Relaxed structures from a DFT study of the 180° domain wall on (10-10) in wurtzite Al0.833Mg0.083Si0.083N

They can include metastable forms and reference structures, such as a clean host or a free molecule. Learned potentials proposed many of the starting structures, and made any amorphous part.

The alloy with the wall at one place (Al90Mg9N108Si9), relaxed in r2SCAN+rVV10:
216
Lattice="9.9633 0 0 0 9.3259 0 0.0239 1.5185 24.281" pbc="T T T"
Al 4.649 2.276 0.921
Al 4.606 5.35 0.938
N 7.718 5.353 0.856
Al 4.66 8.442 0.935
N 2.742 8.458 0.946
N 2.762 2.248 0.951
N 7.686 2.155 0.991
Al 9.683 2.225 0.958
N 2.743 5.347 1.044
Al 9.699 5.355 0.957
Mg 9.765 8.473 0.965
N 7.59 8.571 1
Al 2.18 0.693 1.841
N 5.33 0.723 1.78
Si 7.092 0.702 1.788
N 0.231 3.791 1.819
Al 2.165 3.809 1.843
N 5.269 3.802 1.803
Al 7.119 3.786 1.788
Al 2.166 6.885 1.844
N 5.244 6.887 1.798
Al 7.112 6.928 1.799
N 0.328 0.801 1.898
N 0.302 6.8 1.887
N 7.655 0.783 3.542
N 2.838 0.579 3.582
Al 4.676 0.654 3.607
Al 9.654 0.724 3.606
N 7.684 3.729 3.638
Al 4.641 3.827 3.596
Al 9.645 3.774 3.626
N 2.796 3.878 3.601
Al 4.642 6.908 3.597
N 7.746 6.868 3.581
Al 9.645 6.879 3.607
N 2.754 6.91 3.651
N 5.315 8.439 4.366
N 0.131 2.243 4.527
Mg 2.165 2.222 4.514
N 5.348 2.26 4.474
Si 7.117 2.261 4.482
N 0.248 5.33 4.532
Al 2.159 5.358 4.49
N 5.248 5.356 4.521
Al 7.13 5.358 4.525
Al 2.147 8.45 4.493
Al 7.139 8.424 4.482
N 0.22 8.465 4.485
N 7.692 2.246 6.18
Al 4.655 2.228 6.33
Al 9.625 2.244 6.285
Al 9.644 5.315 6.305
Al 4.649 5.362 6.316
N 7.756 5.35 6.317
N 7.765 8.431 6.279
Mg 4.645 8.453 6.276
Al 9.662 8.463 6.284
N 2.787 2.231 6.42
N 2.697 5.438 6.357
N 2.554 8.366 6.357
N 5.33 0.764 7.131
N 0.185 0.696 7.206
Al 2.123 0.692 7.226
Al 7.116 0.652 7.162
N 0.246 3.781 7.215
Al 2.159 3.773 7.216
N 5.227 3.812 7.193
Al 7.103 3.805 7.185
N 0.326 6.875 7.221
Si 2.126 6.905 7.184
Al 7.119 6.903 7.18
N 5.288 6.805 7.256
N 2.71 6.889 8.868
N 2.601 0.666 9.001
Mg 4.644 0.7 8.979
Al 9.664 0.668 9.017
N 2.732 3.815 8.991
Al 4.636 3.781 9
N 7.729 3.796 8.989
Al 9.631 3.782 9.001
Al 4.663 6.873 8.973
Al 9.65 6.895 9.016
N 7.732 6.967 9.038
N 7.706 9.892 9.075
N 0.215 2.24 9.899
Al 2.147 2.235 9.881
Al 7.107 2.24 9.91
N 0.235 5.346 9.906
Al 2.154 5.334 9.889
N 5.227 5.347 9.911
Al 7.104 5.347 9.892
N 5.392 8.334 9.934
N 0.239 8.424 9.903
Si 7.111 8.412 9.867
Al 2.142 8.453 9.861
N 5.281 2.341 9.955
N 2.77 2.321 11.604
N 2.828 8.323 11.557
N 7.667 8.351 11.628
N 7.723 2.245 11.696
Al 9.631 2.231 11.7
Al 4.623 2.268 11.674
Al 4.635 5.314 11.687
N 2.748 5.353 11.679
Al 9.665 5.352 11.714
Al 4.662 8.445 11.663
Al 9.654 8.439 11.685
N 7.705 5.448 11.76
N 0.24 3.796 12.581
Al 2.166 3.763 12.566
N 5.255 3.807 12.606
Al 7.116 3.779 12.599
N 0.255 6.907 12.587
Al 2.178 6.915 12.553
N 5.363 6.888 12.582
Si 7.104 6.907 12.556
N 0.099 9.981 12.575
Mg 2.188 9.985 12.57
N 5.244 9.997 12.582
Al 7.129 10.019 12.558
N 2.787 3.665 14.306
N 2.826 7.022 14.28
N 7.667 7.028 14.297
Al 4.627 3.767 14.386
N 7.737 3.76 14.362
Al 9.643 3.799 14.399
Al 4.645 6.889 14.364
Al 9.669 6.907 14.392
N 7.697 9.915 14.4
Al 4.636 10.028 14.389
Al 9.65 9.977 14.374
N 2.817 9.99 14.511
N 0.218 2.205 15.224
Al 2.169 2.212 15.238
Mg 2.243 5.346 15.223
Al 7.155 5.303 15.248
N 5.212 5.355 15.23
N 5.345 8.429 15.233
Al 2.189 8.451 15.243
Si 7.101 8.501 15.222
N 5.296 2.228 15.261
Al 7.18 2.224 15.264
N 0.11 5.367 15.258
N 0.252 8.447 15.261
N 7.269 8.609 16.987
Al 0.332 2.248 17.102
N 2.238 2.215 17.128
Al 5.324 2.207 17.129
N 7.178 5.226 17.067
Al 0.378 5.33 17.116
Al 5.315 5.296 17.124
Al 0.38 8.4 17.135
N 2.305 8.423 17.131
Al 5.312 8.447 17.144
N 7.282 2.12 17.179
N 2.288 5.32 17.221
N 9.677 3.773 17.864
Si 7.87 9.994 17.944
N 4.761 3.744 17.983
Al 2.853 3.764 18.004
Al 7.852 3.783 17.987
Al 2.811 6.86 18.039
Mg 7.835 6.856 17.983
N 9.83 6.886 18.005
Al 2.841 9.998 17.966
N 4.734 9.982 17.98
N 9.63 9.979 17.968
N 4.805 6.892 18.116
N 7.263 9.939 19.637
Mg 0.381 3.786 19.775
N 2.434 3.751 19.799
Al 5.31 3.761 19.785
N 7.221 3.774 19.805
Al 0.374 6.867 19.792
N 2.278 6.881 19.832
Si 5.354 6.879 19.833
Al 0.354 9.984 19.806
N 2.26 9.982 19.752
Al 5.335 9.972 19.758
N 7.086 6.886 19.907
N 4.793 8.361 20.647
N 9.706 8.42 20.638
N 9.695 2.125 20.707
Al 2.854 2.205 20.683
N 4.783 2.17 20.677
Al 7.86 2.215 20.657
Al 2.839 5.306 20.689
Al 7.827 5.333 20.696
N 4.802 5.417 20.659
N 9.655 5.434 20.728
Al 2.823 8.44 20.681
Al 7.851 8.403 20.678
N 2.197 5.212 22.418
Al 0.352 5.294 22.449
Al 0.352 8.47 22.436
N 2.201 8.536 22.402
Al 0.358 2.186 22.463
N 2.261 2.204 22.483
Al 5.34 2.198 22.477
N 7.221 2.196 22.454
Al 5.352 5.361 22.523
Al 5.35 8.392 22.527
N 7.28 5.392 22.579
N 7.285 8.354 22.551
Al 7.834 3.73 23.35
Al 2.828 3.761 23.334
N 4.785 3.773 23.316
Mg 2.774 6.876 23.332
N 9.663 6.883 23.328
Al 2.824 9.978 23.342
N 4.776 9.967 23.33
N 9.691 9.977 23.266
N 9.715 3.754 23.36
N 4.857 6.874 23.383
Si 7.88 6.874 23.361
Al 7.855 10.009 23.382
